Relaxed point defects in ZnBeSe2 (Pm)

Each is one defect in a periodic cell, named by the atoms that it adds and removes. Nearby atoms may have rearranged, and its site needn't be the most stable one. Unless it was free, the lattice is the bulk crystal's, which may come from another functional.

One Zn vacancy (Be48Se96Zn47, charge -2), loosely relaxed in r2SCAN:
191
Lattice="0 7.6095 -6.2796 0 -7.6095 -6.2796 -39.9252 0 0" pbc="T T T"
Zn -39.369 -0.002 -12.41
Se -29.095 -1.902 -10.313
Se -22.888 -1.902 -10.304
Se -32.597 0 -10.294
Se -19.39 0 -10.322
Se -12.752 0.001 -10.324
Se -6.513 -0.002 -10.303
Se -29.094 1.902 -10.313
Se -22.888 1.903 -10.303
Se -35.651 -1.899 -10.128
Se -16.302 -1.903 -10.107
Se -9.62 -1.905 -10.1
Se -2.899 -1.884 -10.122
Se -25.982 0 -10.104
Se -39.298 0.172 -10.071
Se -35.654 1.903 -10.117
Se -16.302 1.903 -10.107
Se -9.624 1.902 -10.1
Se -2.816 1.901 -10.074
Be -7.431 -1.901 -9.456
Be -23.853 0 -9.458
Be -7.435 1.902 -9.46
Zn -36.969 -3.802 -9.394
Zn -30.351 -3.805 -9.413
Zn -4.149 -3.791 -9.406
Be -33.577 -1.901 -9.436
Be -27.068 -1.902 -9.436
Zn -20.605 -1.901 -9.425
Zn -13.936 -1.902 -9.406
Zn -0.505 -1.792 -9.403
Zn -37.036 -0.014 -9.432
Zn -30.354 0 -9.414
Be -17.342 0 -9.431
Be -10.67 -0.002 -9.433
Zn -4.155 0.076 -9.445
Be -33.584 1.904 -9.438
Be -27.067 1.903 -9.435
Zn -20.604 1.903 -9.426
Zn -13.936 1.903 -9.406
Zn -4.153 3.729 -9.447
Zn -30.352 3.805 -9.413
Se -33.433 -5.706 -7.153
Se -27.189 -5.707 -7.178
Se -7.324 -5.707 -7.161
Se -23.679 -3.804 -7.164
Se -17.466 -3.804 -7.179
Se -10.822 -3.804 -7.179
Se -33.428 -1.902 -7.154
Se -27.188 -1.902 -7.178
Se -7.321 -1.9 -7.161
Se -23.679 0.001 -7.164
Se -17.466 0 -7.179
Se -10.821 0.001 -7.177
Se -33.423 1.903 -7.154
Se -27.189 1.903 -7.178
Se -7.318 1.903 -7.161
Se -0.686 1.901 -7.215
Se -23.679 3.805 -7.164
Se -17.466 3.805 -7.179
Se -10.821 3.804 -7.179
Se -33.428 5.708 -7.154
Se -27.188 5.708 -7.178
Se -7.321 5.703 -7.161
Se -20.583 -5.706 -6.968
Se -13.916 -5.707 -6.967
Se -0.69 -5.708 -6.995
Se -37.026 -3.805 -6.992
Se -30.312 -3.803 -6.956
Se -4.27 -3.814 -6.991
Se -20.583 -1.902 -6.968
Se -13.918 -1.902 -6.968
Se -0.672 -1.913 -6.992
Se -37.031 -0.007 -7
Se -30.313 0 -6.956
Se -4.262 0.012 -6.998
Se -20.583 1.903 -6.969
Se -13.917 1.903 -6.967
Se -37.031 3.813 -7
Se -30.313 3.806 -6.955
Se -4.264 3.793 -7
Se -20.582 5.707 -6.968
Se -13.918 5.707 -6.968
Se -0.673 5.72 -6.992
Be -29.263 -5.706 -6.289
Be -22.729 -5.706 -6.319
Zn -16.243 -5.707 -6.268
Zn -9.565 -5.706 -6.278
Be -32.495 -3.804 -6.31
Zn -25.985 -3.804 -6.281
Be -19.512 -3.804 -6.297
Be -12.844 -3.804 -6.296
Be -6.345 -3.802 -6.299
Zn -35.773 -1.894 -6.265
Be -29.261 -1.901 -6.288
Be -22.729 -1.902 -6.319
Zn -16.244 -1.902 -6.268
Zn -9.562 -1.902 -6.279
Be -32.496 0.001 -6.31
Zn -25.985 0.001 -6.281
Be -19.513 0 -6.298
Be -12.844 0.001 -6.297
Be -6.329 0.002 -6.301
Zn -39.433 0.095 -6.263
Zn -35.78 1.903 -6.303
Be -29.262 1.903 -6.289
Be -22.729 1.903 -6.319
Zn -16.244 1.902 -6.268
Zn -9.559 1.903 -6.281
Zn -2.857 1.903 -6.274
Zn -39.435 3.711 -6.265
Be -32.496 3.805 -6.31
Zn -25.985 3.805 -6.281
Be -19.512 3.805 -6.297
Be -12.844 3.805 -6.296
Be -6.329 3.803 -6.298
Zn -35.773 5.7 -6.265
Be -29.261 5.707 -6.289
Be -22.729 5.708 -6.319
Zn -16.244 5.707 -6.268
Zn -9.561 5.706 -6.279
Zn -35.772 -5.707 -6.246
Zn -2.973 -1.897 -6.245
Zn -2.974 5.699 -6.244
Zn -2.981 -5.706 -6.142
Zn -39.369 -3.803 -6.132
Se -32.594 -3.803 -4.015
Se -19.391 -3.804 -4.042
Se -12.751 -3.804 -4.044
Se -6.513 -3.802 -4.021
Se -29.095 -1.901 -4.033
Se -22.888 -1.902 -4.025
Se -32.598 0.002 -4.013
Se -19.39 0 -4.042
Se -12.75 0.001 -4.044
Se -6.494 -0.002 -4.018
Se -29.093 1.903 -4.034
Se -22.888 1.903 -4.024
Se -32.597 3.803 -4.013
Se -19.391 3.805 -4.042
Se -12.751 3.804 -4.044
Se -6.494 3.805 -4.015
Se -39.257 -0.014 -3.865
Se -35.657 1.903 -3.869
Se -2.911 1.901 -3.861
Se -39.258 3.82 -3.865
Se -39.299 -3.976 -3.792
Se -25.982 -3.804 -3.825
Se -35.651 -1.905 -3.848
Se -16.302 -1.902 -3.828
Se -9.621 -1.899 -3.82
Se -2.899 -1.919 -3.843
Se -25.982 0 -3.825
Se -16.301 1.903 -3.828
Se -9.614 1.903 -3.822
Se -25.982 3.805 -3.825
Zn -37.036 -3.789 -3.153
Be -23.853 -3.804 -3.178
Be -17.342 -3.804 -3.152
Be -10.67 -3.803 -3.155
Be -33.577 -1.904 -3.156
Be -27.068 -1.902 -3.156
Be -7.432 -1.903 -3.176
Be -23.853 0 -3.178
Be -17.342 0.001 -3.152
Be -10.669 0.002 -3.154
Be -33.584 1.903 -3.156
Be -27.067 1.903 -3.155
Be -7.425 1.901 -3.174
Be -23.853 3.805 -3.178
Be -17.342 3.805 -3.152
Be -10.669 3.803 -3.155
Zn -0.505 -2.011 -3.123
Zn -20.605 -1.902 -3.146
Zn -13.936 -1.902 -3.127
Zn -36.967 -0.002 -3.112
Zn -30.353 0.001 -3.134
Zn -4.15 -0.014 -3.125
Zn -20.605 1.903 -3.146
Zn -13.936 1.902 -3.126
Zn -0.576 1.902 -3.089
Se -23.679 0.001 -0.884
Se -17.466 0.001 -0.899
Se -10.82 0 -0.898
Se -37.026 0.001 -0.712
Se -30.312 0 -0.676
Se -4.269 0.008 -0.71
Be -32.495 0.001 -0.03
Zn -25.985 0.001 -0.001
Be -19.513 0.001 -0.018
Be -12.844 -0.001 -0.017
Be -6.345 -0.004 -0.021

One Zn vacancy (Be48Se96Zn47, charge -1, atomic moments summing to 0.7 μB), loosely relaxed in r2SCAN:
191
Lattice="0 7.6095 -6.2796 0 -7.6095 -6.2796 -39.9252 0 0" pbc="T T T"
Zn -39.361 0.018 -12.412
Se -29.107 -1.902 -10.311
Se -22.894 -1.902 -10.306
Se -32.615 -0.001 -10.294
Se -19.393 0.001 -10.325
Se -12.734 -0.001 -10.321
Se -6.496 -0.001 -10.3
Se -29.107 1.903 -10.31
Se -22.894 1.903 -10.307
Se -35.67 -1.898 -10.127
Se -16.293 -1.902 -10.104
Se -9.603 -1.904 -10.102
Se -2.895 -1.887 -10.118
Se -25.989 0 -10.103
Se -35.664 1.903 -10.122
Se -16.293 1.903 -10.104
Se -9.609 1.903 -10.103
Se -39.311 0.174 -10.046
Se -2.778 1.903 -10.039
Be -7.435 -1.901 -9.452
Be -23.851 0.001 -9.458
Zn -4.166 0.083 -9.456
Be -7.442 1.903 -9.456
Zn -4.167 3.721 -9.456
Zn -36.967 -3.802 -9.396
Zn -30.347 -3.804 -9.415
Zn -4.16 -3.799 -9.413
Be -33.577 -1.901 -9.431
Be -27.067 -1.902 -9.436
Zn -20.607 -1.902 -9.425
Zn -13.936 -1.903 -9.406
Zn -0.521 -1.807 -9.417
Zn -37.023 -0.007 -9.433
Zn -30.348 0.001 -9.415
Be -17.343 0 -9.436
Be -10.666 0 -9.432
Be -33.58 1.903 -9.434
Be -27.066 1.903 -9.436
Zn -20.608 1.903 -9.424
Zn -13.935 1.903 -9.407
Zn -30.348 3.805 -9.415
Se -27.201 -5.706 -7.18
Se -7.314 -5.708 -7.157
Se -23.692 -3.804 -7.163
Se -17.458 -3.805 -7.184
Se -10.812 -3.803 -7.177
Se -27.202 -1.902 -7.18
Se -7.309 -1.899 -7.157
Se -23.692 0 -7.163
Se -17.458 0.001 -7.184
Se -10.812 0 -7.177
Se -27.202 1.903 -7.18
Se -7.309 1.901 -7.157
Se -0.663 1.902 -7.164
Se -23.691 3.806 -7.163
Se -17.458 3.805 -7.184
Se -10.812 3.805 -7.176
Se -27.202 5.707 -7.18
Se -7.308 5.705 -7.157
Se -33.449 -5.706 -7.146
Se -33.445 -1.903 -7.147
Se -33.44 1.903 -7.146
Se -33.445 5.709 -7.147
Se -20.584 -5.706 -6.965
Se -13.909 -5.707 -6.97
Se -0.697 -5.707 -6.99
Se -37.05 -3.807 -6.988
Se -30.321 -3.805 -6.958
Se -4.25 -3.822 -6.986
Se -20.586 -1.902 -6.966
Se -13.91 -1.902 -6.969
Se -0.664 -1.935 -6.995
Se -37.023 -0.006 -7.001
Se -30.323 0.001 -6.958
Se -4.256 -0.005 -7.005
Se -20.585 1.903 -6.965
Se -13.909 1.902 -6.97
Se -37.024 3.811 -7.003
Se -30.321 3.805 -6.958
Se -4.256 3.809 -7.005
Se -20.585 5.707 -6.966
Se -13.909 5.707 -6.968
Se -0.664 5.739 -6.996
Zn -35.76 -5.707 -6.254
Be -29.26 -5.707 -6.285
Be -22.733 -5.707 -6.321
Zn -16.247 -5.707 -6.266
Zn -9.579 -5.708 -6.28
Be -32.486 -3.804 -6.308
Zn -25.986 -3.804 -6.28
Be -19.51 -3.804 -6.301
Be -12.848 -3.804 -6.294
Be -6.349 -3.804 -6.304
Zn -35.76 -1.905 -6.269
Be -29.261 -1.901 -6.286
Be -22.733 -1.902 -6.32
Zn -16.248 -1.902 -6.266
Zn -9.574 -1.902 -6.279
Zn -39.379 0.04 -6.296
Be -32.487 0 -6.307
Zn -25.987 0.001 -6.28
Be -19.51 0 -6.3
Be -12.848 0 -6.293
Be -6.339 0.002 -6.298
Zn -35.758 1.903 -6.288
Be -29.261 1.903 -6.286
Be -22.733 1.903 -6.321
Zn -16.247 1.903 -6.266
Zn -9.574 1.902 -6.281
Zn -2.916 1.902 -6.318
Zn -39.38 3.765 -6.297
Be -32.487 3.806 -6.308
Zn -25.986 3.805 -6.28
Be -19.51 3.805 -6.301
Be -12.848 3.805 -6.294
Be -6.34 3.802 -6.301
Zn -35.76 5.71 -6.268
Be -29.261 5.708 -6.286
Be -22.733 5.708 -6.32
Zn -16.248 5.708 -6.266
Zn -9.573 5.707 -6.279
Zn -2.975 -1.903 -6.242
Zn -2.976 5.707 -6.242
Zn -2.987 -5.707 -6.117
Zn -39.36 -3.823 -6.133
Se -32.615 -3.803 -4.014
Se -19.394 -3.805 -4.045
Se -12.734 -3.804 -4.042
Se -6.495 -3.805 -4.023
Se -29.107 -1.903 -4.031
Se -22.894 -1.903 -4.026
Se -32.617 0.001 -4.013
Se -19.393 0.001 -4.045
Se -12.733 0.001 -4.041
Se -6.479 0 -4.011
Se -29.108 1.903 -4.03
Se -22.894 1.903 -4.027
Se -32.616 3.805 -4.013
Se -19.394 3.805 -4.045
Se -12.732 3.805 -4.042
Se -6.477 3.805 -4.014
Se -39.265 -0.006 -3.885
Se -35.671 1.903 -3.854
Se -2.885 1.902 -3.893
Se -39.267 3.81 -3.884
Se -39.311 -3.978 -3.766
Se -25.99 -3.804 -3.824
Se -35.669 -1.907 -3.847
Se -16.293 -1.902 -3.825
Se -9.602 -1.901 -3.823
Se -2.894 -1.92 -3.839
Se -25.988 0.001 -3.823
Se -16.293 1.903 -3.824
Se -9.6 1.902 -3.825
Se -25.989 3.805 -3.824
Zn -37.024 -3.796 -3.156
Be -23.852 -3.804 -3.178
Be -17.344 -3.804 -3.156
Be -10.667 -3.803 -3.152
Be -33.577 -1.904 -3.152
Be -27.066 -1.901 -3.156
Be -7.434 -1.905 -3.172
Be -23.851 0.001 -3.178
Be -17.343 0 -3.157
Be -10.664 0 -3.153
Be -33.577 1.903 -3.151
Be -27.067 1.903 -3.156
Be -7.433 1.904 -3.17
Be -23.852 3.805 -3.178
Be -17.344 3.805 -3.156
Be -10.664 3.804 -3.152
Zn -0.521 -1.997 -3.138
Zn -20.607 -1.902 -3.145
Zn -13.935 -1.902 -3.127
Zn -36.964 -0.003 -3.115
Zn -30.347 0 -3.135
Zn -4.161 -0.007 -3.134
Zn -20.608 1.903 -3.144
Zn -13.935 1.903 -3.127
Zn -0.579 1.902 -3.09
Se -23.692 0.001 -0.883
Se -17.458 0.001 -0.905
Se -10.813 -0.002 -0.898
Se -37.05 0.003 -0.707
Se -30.322 0.001 -0.679
Se -4.25 0.017 -0.707
Be -32.487 0.001 -0.028
Zn -25.987 0.001 -0.001
Be -19.51 0 -0.021
Be -12.848 0 -0.014
Be -6.349 -0.001 -0.022

One Be vacancy (Be47Se96Zn48, charge -2), relaxed in r2SCAN:
191
Lattice="0 7.6095 -6.2796 0 -7.6095 -6.2796 -39.9252 0 0" pbc="T T T"
Zn -39.29 -0.004 -12.524
Se -29.078 -1.903 -10.317
Se -22.887 -1.902 -10.304
Se -32.592 -0.085 -10.343
Se -19.389 0 -10.321
Se -12.753 0 -10.32
Se -6.527 -0.001 -10.295
Se -29.109 1.897 -10.312
Se -22.885 1.901 -10.305
Se -35.656 -1.901 -10.147
Se -16.298 -1.903 -10.105
Se -9.636 -1.903 -10.102
Se -2.928 -1.904 -10.117
Se -39.257 -0.006 -10.13
Se -25.983 0 -10.108
Se -35.571 1.903 -10.101
Se -16.299 1.902 -10.106
Se -9.636 1.903 -10.102
Se -2.928 1.902 -10.117
Be -33.492 -1.887 -9.476
Be -23.872 0.002 -9.459
Be -7.474 1.902 -9.45
Zn -36.881 -3.797 -9.38
Zn -30.332 -3.799 -9.412
Zn -4.207 -3.806 -9.408
Be -27.074 -1.908 -9.442
Zn -20.629 -1.902 -9.423
Zn -13.955 -1.902 -9.407
Be -7.474 -1.903 -9.45
Zn -0.556 -1.907 -9.38
Zn -30.421 -0.012 -9.445
Be -17.358 -0.001 -9.434
Be -10.696 0 -9.432
Zn -4.205 0 -9.408
Zn -36.864 0.078 -9.437
Be -27.095 1.901 -9.443
Zn -20.627 1.902 -9.423
Zn -13.956 1.902 -9.407
Zn -0.553 1.901 -9.383
Zn -36.866 3.724 -9.437
Zn -4.205 3.805 -9.408
Se -27.193 -5.709 -7.182
Se -7.347 -5.707 -7.155
Se -23.68 -3.806 -7.165
Se -17.46 -3.805 -7.182
Se -10.838 -3.805 -7.178
Se -33.414 -1.87 -7.174
Se -27.181 -1.901 -7.186
Se -7.347 -1.903 -7.155
Se -23.678 0 -7.168
Se -17.46 -0.001 -7.182
Se -10.838 0 -7.178
Se -27.189 1.9 -7.186
Se -7.348 1.902 -7.155
Se -23.678 3.804 -7.165
Se -17.46 3.805 -7.182
Se -10.837 3.805 -7.178
Se -33.416 5.669 -7.173
Se -27.181 5.704 -7.186
Se -7.347 5.706 -7.155
Se -33.417 -5.71 -7.133
Se -33.379 1.901 -7.112
Se -20.579 -5.707 -6.964
Se -13.921 -5.707 -6.967
Se -0.69 -5.708 -6.987
Se -37.008 -3.809 -6.987
Se -30.297 -3.797 -6.966
Se -4.289 -3.804 -6.986
Se -20.581 -1.903 -6.964
Se -13.921 -1.903 -6.968
Se -0.692 -1.901 -6.985
Se -37.005 0.018 -7.013
Se -30.309 -0.003 -6.964
Se -4.29 0 -6.986
Se -20.579 1.902 -6.964
Se -13.922 1.902 -6.968
Se -0.691 1.901 -6.986
Se -37.006 3.782 -7.014
Se -30.308 3.803 -6.965
Se -4.29 3.804 -6.986
Se -20.58 5.706 -6.964
Se -13.921 5.707 -6.967
Se -0.691 5.703 -6.985
Be -29.28 -5.708 -6.276
Be -22.747 -5.708 -6.322
Zn -16.268 -5.708 -6.266
Zn -9.612 -5.707 -6.28
Zn -26.015 -3.806 -6.282
Be -19.525 -3.804 -6.297
Be -12.872 -3.805 -6.292
Be -6.376 -3.805 -6.299
Be -32.467 -3.741 -6.261
Zn -35.685 -1.884 -6.29
Be -29.269 -1.893 -6.285
Be -22.748 -1.903 -6.321
Zn -16.268 -1.903 -6.265
Zn -9.612 -1.902 -6.28
Zn -39.275 0.001 -6.259
Zn -26.01 0.001 -6.283
Be -19.524 -0.001 -6.297
Be -12.872 0 -6.292
Be -6.377 0 -6.3
Be -32.495 0.069 -6.267
Zn -35.602 1.901 -6.28
Be -29.28 1.9 -6.301
Be -22.746 1.901 -6.322
Zn -16.268 1.902 -6.266
Zn -9.613 1.902 -6.28
Be -32.494 3.732 -6.266
Zn -39.276 3.801 -6.259
Zn -26.012 3.801 -6.283
Be -19.524 3.804 -6.297
Be -12.872 3.805 -6.292
Be -6.377 3.804 -6.299
Zn -35.687 5.686 -6.289
Be -29.269 5.693 -6.285
Be -22.748 5.707 -6.321
Zn -16.268 5.707 -6.265
Zn -9.612 5.707 -6.28
Be -32.47 7.541 -6.26
Zn -35.691 -5.709 -6.172
Zn -2.973 -5.708 -6.241
Zn -39.292 -3.803 -6.244
Zn -2.973 -1.902 -6.241
Zn -2.972 1.902 -6.242
Zn -2.973 5.706 -6.241
Se -32.595 -3.723 -4.065
Se -19.389 -3.805 -4.042
Se -12.753 -3.805 -4.04
Se -6.527 -3.804 -4.015
Se -29.076 -1.905 -4.038
Se -22.888 -1.905 -4.024
Se -32.591 0.02 -3.977
Se -19.389 -0.002 -4.042
Se -12.753 0 -4.04
Se -6.527 0.001 -4.016
Se -29.088 1.9 -4.043
Se -22.882 1.902 -4.025
Se -32.592 3.779 -3.976
Se -19.389 3.805 -4.042
Se -12.754 3.805 -4.04
Se -6.527 3.803 -4.016
Se -35.658 -1.908 -3.869
Se -39.247 0.001 -3.857
Se -39.247 3.802 -3.856
Se -39.257 -3.801 -3.85
Se -25.981 -3.808 -3.83
Se -16.298 -1.902 -3.826
Se -9.635 -1.902 -3.822
Se -2.928 -1.9 -3.838
Se -25.975 0.002 -3.828
Se -35.652 1.902 -3.843
Se -16.298 1.902 -3.826
Se -9.636 1.902 -3.822
Se -2.928 1.902 -3.839
Se -25.974 3.8 -3.828
Zn -30.42 -3.799 -3.169
Be -23.87 -3.809 -3.177
Be -17.358 -3.805 -3.154
Be -10.696 -3.805 -3.152
Be -33.494 -1.921 -3.195
Be -27.072 -1.901 -3.162
Be -7.473 -1.902 -3.17
Be -23.865 0.001 -3.177
Be -17.358 0 -3.154
Be -10.696 0 -3.152
Be -27.078 1.901 -3.158
Be -7.475 1.902 -3.17
Be -23.864 3.802 -3.176
Be -17.358 3.805 -3.154
Be -10.697 3.805 -3.152
Zn -20.629 -1.903 -3.143
Zn -13.955 -1.903 -3.127
Zn -0.556 -1.9 -3.1
Zn -36.882 -0.009 -3.101
Zn -30.33 -0.011 -3.129
Zn -4.207 0.001 -3.128
Be -33.528 1.899 -3.11
Zn -20.624 1.902 -3.143
Zn -13.955 1.902 -3.127
Zn -0.556 1.901 -3.102
Se -23.68 -0.001 -0.886
Se -17.461 0 -0.902
Se -10.838 0 -0.898
Se -37.009 0.002 -0.709
Se -30.297 -0.01 -0.682
Se -4.29 -0.001 -0.706
Zn -26.014 -0.001 -0.002
Be -19.525 -0.001 -0.017
Be -12.872 0 -0.012
Be -6.377 0 -0.02

One Be vacancy (Be47Se96Zn48, charge -1, atomic moments summing to 0.7 μB), relaxed in r2SCAN:
191
Lattice="0 7.6095 -6.2796 0 -7.6095 -6.2796 -39.9252 0 0" pbc="T T T"
Zn -26.001 0 -12.551
Zn -39.299 -0.002 -12.528
Se -29.102 -1.899 -10.304
Se -22.903 -1.903 -10.304
Se -32.602 -0.103 -10.331
Se -19.397 0 -10.324
Se -12.749 0 -10.322
Se -6.513 0 -10.299
Se -29.125 1.901 -10.3
Se -22.902 1.901 -10.305
Se -35.648 -1.915 -10.154
Se -16.301 -1.903 -10.106
Se -9.627 -1.903 -10.103
Se -2.906 -1.902 -10.126
Se -39.21 0.003 -10.133
Se -26.001 0.001 -10.098
Se -35.5 1.902 -10.125
Se -16.301 1.902 -10.106
Se -9.627 1.902 -10.103
Se -2.909 1.902 -10.126
Be -33.509 -1.915 -9.468
Be -7.472 -1.903 -9.45
Be -23.871 0 -9.456
Be -7.472 1.902 -9.45
Zn -36.901 -3.805 -9.384
Zn -30.322 -3.803 -9.395
Zn -4.207 -3.804 -9.417
Be -27.078 -1.903 -9.426
Zn -20.626 -1.902 -9.426
Zn -13.955 -1.903 -9.408
Zn -0.554 -1.898 -9.389
Zn -30.397 0 -9.409
Be -17.358 -0.001 -9.435
Be -10.694 0 -9.433
Zn -4.207 -0.001 -9.418
Zn -36.832 0.061 -9.433
Be -27.093 1.901 -9.429
Zn -20.626 1.901 -9.426
Zn -13.955 1.902 -9.408
Zn -0.557 1.9 -9.394
Zn -36.833 3.743 -9.434
Zn -30.396 3.801 -9.408
Zn -4.207 3.805 -9.418
Se -27.208 -5.708 -7.169
Se -7.339 -5.707 -7.156
Se -23.696 -3.806 -7.163
Se -17.467 -3.805 -7.184
Se -10.832 -3.805 -7.18
Se -33.414 -1.875 -7.167
Se -27.2 -1.905 -7.171
Se -7.34 -1.903 -7.156
Se -23.696 -0.001 -7.164
Se -17.468 -0.001 -7.184
Se -10.833 0 -7.18
Se -27.197 1.901 -7.172
Se -7.34 1.902 -7.156
Se -23.695 3.803 -7.163
Se -17.467 3.804 -7.184
Se -10.832 3.804 -7.179
Se -33.413 5.677 -7.167
Se -27.2 5.706 -7.171
Se -7.34 5.706 -7.156
Se -33.423 -5.709 -7.139
Se -33.366 1.9 -7.105
Se -20.593 -5.708 -6.967
Se -13.922 -5.707 -6.968
Se -0.677 -5.708 -6.994
Se -37.001 -3.8 -6.992
Se -4.277 -3.804 -6.993
Se -20.593 -1.904 -6.967
Se -13.922 -1.903 -6.968
Se -0.676 -1.901 -6.993
Se -36.994 0.024 -7.017
Se -4.278 0 -6.994
Se -20.592 1.902 -6.967
Se -13.922 1.902 -6.968
Se -0.681 1.901 -6.996
Se -36.995 3.78 -7.018
Se -4.278 3.804 -6.994
Se -20.593 5.706 -6.967
Se -13.922 5.707 -6.968
Se -0.675 5.704 -6.993
Se -30.32 -3.803 -6.944
Se -30.316 -0.003 -6.945
Se -30.316 3.804 -6.945
Be -29.276 -5.709 -6.267
Be -22.749 -5.708 -6.32
Zn -16.27 -5.708 -6.266
Zn -9.615 -5.708 -6.28
Be -32.49 -3.761 -6.284
Zn -26 -3.807 -6.272
Be -19.528 -3.805 -6.299
Be -12.873 -3.805 -6.294
Be -6.378 -3.805 -6.304
Zn -35.687 -1.878 -6.297
Be -29.269 -1.899 -6.275
Be -22.749 -1.903 -6.319
Zn -16.27 -1.903 -6.266
Zn -9.616 -1.903 -6.28
Zn -39.286 0.005 -6.267
Zn -25.998 -0.001 -6.272
Be -19.528 -0.001 -6.3
Be -12.873 0 -6.294
Be -6.379 -0.001 -6.304
Be -32.481 0.06 -6.267
Zn -35.614 1.902 -6.284
Be -29.268 1.901 -6.289
Be -22.748 1.901 -6.32
Zn -16.27 1.901 -6.266
Zn -9.616 1.902 -6.279
Be -32.481 3.741 -6.267
Zn -39.287 3.797 -6.268
Zn -25.998 3.803 -6.273
Be -19.528 3.804 -6.299
Be -12.873 3.804 -6.294
Be -6.379 3.804 -6.304
Zn -35.687 5.683 -6.297
Be -29.269 5.7 -6.275
Be -22.75 5.706 -6.319
Zn -16.27 5.707 -6.266
Zn -9.616 5.707 -6.28
Be -32.49 7.563 -6.283
Zn -35.705 -5.708 -6.202
Zn -2.978 -5.708 -6.249
Zn -39.3 -3.803 -6.247
Zn -2.977 -1.901 -6.248
Zn -2.979 1.902 -6.247
Zn -2.977 5.705 -6.248
Se -32.601 -3.705 -4.051
Se -19.399 -3.806 -4.044
Se -12.749 -3.805 -4.043
Se -6.513 -3.805 -4.019
Se -29.103 -1.91 -4.024
Se -22.903 -1.905 -4.024
Se -32.588 0.026 -3.974
Se -19.398 -0.001 -4.045
Se -12.748 -0.001 -4.043
Se -6.513 -0.001 -4.019
Se -29.099 1.901 -4.031
Se -22.9 1.901 -4.025
Se -32.587 3.775 -3.974
Se -19.399 3.805 -4.044
Se -12.749 3.804 -4.043
Se -6.513 3.805 -4.019
Se -39.211 -3.811 -3.852
Se -35.648 -1.891 -3.875
Se -39.234 -0.002 -3.865
Se -35.654 1.902 -3.854
Se -39.235 3.804 -3.865
Se -26.001 -3.809 -3.819
Se -16.301 -1.903 -3.826
Se -9.626 -1.903 -3.824
Se -2.906 -1.904 -3.846
Se -25.996 -0.001 -3.817
Se -16.301 1.902 -3.827
Se -9.626 1.902 -3.823
Se -2.911 1.902 -3.846
Se -25.997 3.803 -3.818
Be -23.872 -3.808 -3.176
Be -17.359 -3.805 -3.156
Be -10.695 -3.805 -3.154
Be -33.509 -1.894 -3.188
Be -7.472 -1.903 -3.171
Be -23.867 -0.001 -3.176
Be -17.359 -0.001 -3.156
Be -10.694 0 -3.154
Be -7.471 1.902 -3.17
Be -23.868 3.803 -3.176
Be -17.359 3.804 -3.156
Be -10.695 3.804 -3.154
Be -27.078 -1.906 -3.147
Zn -20.626 -1.903 -3.146
Zn -13.955 -1.903 -3.128
Zn -0.555 -1.909 -3.109
Zn -36.9 -0.002 -3.104
Zn -30.322 -0.005 -3.117
Zn -4.208 -0.002 -3.137
Be -33.538 1.901 -3.122
Be -27.076 1.901 -3.146
Zn -20.624 1.901 -3.146
Zn -13.955 1.902 -3.129
Zn -0.563 1.901 -3.111
Se -23.697 -0.001 -0.883
Se -17.468 -0.001 -0.904
Se -10.832 0 -0.9
Se -37.001 -0.006 -0.712
Se -30.32 -0.006 -0.666
Se -4.277 -0.002 -0.714
Be -19.528 -0.001 -0.02
Be -12.873 0 -0.014
Be -6.378 -0.001 -0.024
